Crystal record: NaLiCd3O4 (Cm)

NaLiCd3O4 was derived from CsLiCd3O4 (Cm; itself a constructed crystal) by replacing Cs by Na.

How was it computed?
The geometry is from HSE06 (our DFT code, 420 eV cutoff) under symmetry constraints. Single-point runs followed with mBJ (VASP). Values from r2SCAN (our DFT code) and the machine-learned potential MACE-MPA-0 follow a separate relaxation.

Computing times, on virtual CPUs of a shared AMD EPYC server
Method | k-points | One run
HSE06 (our DFT code) | 5×5×5 | 2.1 min on 2 CPUs
r2SCAN (our DFT code) | 7×7×7 | 2.2 min on 1 CPU
mBJ (VASP) | 7×7×7 | not given
TASK (VASP) | 7×7×7 | not given
MACE-MPA-0 | n/a | under 1 s on 1 CPU
One run is the wall time to compute the 9-atom cell from scratch, at fixed geometry with those k-points, plus any analysis of its bands, orbitals and charges, which differs between methods. Semilocal runs correct the energies, forces and stresses of HSE06 (our DFT code) for a coarse k-mesh, and a single run's time leaves them out.

The HSE06 k-mesh is coarse, which can put its gap about 0.05 eV off.

Where are the atoms?
The crystal is monoclinic, Cm (No. 8), with a = 11.596 Å, b = 3.464 Å, c = 8.409 Å, β = 130.8°. Its sites are Li 2a (0.4063, 0, 0.628); O 2a (0.6069, 0, 0.912), 2a (0.2448, 0, 0.644), 2a (0.8833, 0, 0.503), 2a (0.4276, 0, 0.146); Cd 2a (0.8425, 0, 0.218), 2a (0.1484, 0, 0.790), 2a (0.6610, 0, 0.430); Na 2a (0.9538, 0, 0.939).

What does the calculation predict?
Property | Method and value
Band gap (eV) | HSE06 gives 1.83, r2SCAN gives 0.93, mBJ gives 2.24
Formation energy (eV/atom) | HSE06 gives −1.209, r2SCAN gives −1.364, MACE-MPA-0 gives −1.321
Volume per atom (Å³) | HSE06 gives 14.20, r2SCAN gives 14.03, MACE-MPA-0 gives 14.88
Bulk modulus (GPa) | MACE-MPA-0 gives 58
Harmonic-mean electron mass (m_e) | r2SCAN gives 0.234
Shear modulus (GPa) | MACE-MPA-0 gives 19
Debye temperature from elasticity (K) | MACE-MPA-0 gives 257
Highest TO phonon at Γ (cm⁻¹) | HSE06 gives 544, r2SCAN gives 538, MACE-MPA-0 gives 498

In HSE06 the gap is direct.

What is known of its stability?
At 0 K, HSE06 finds no imaginary vibration at the zone centre.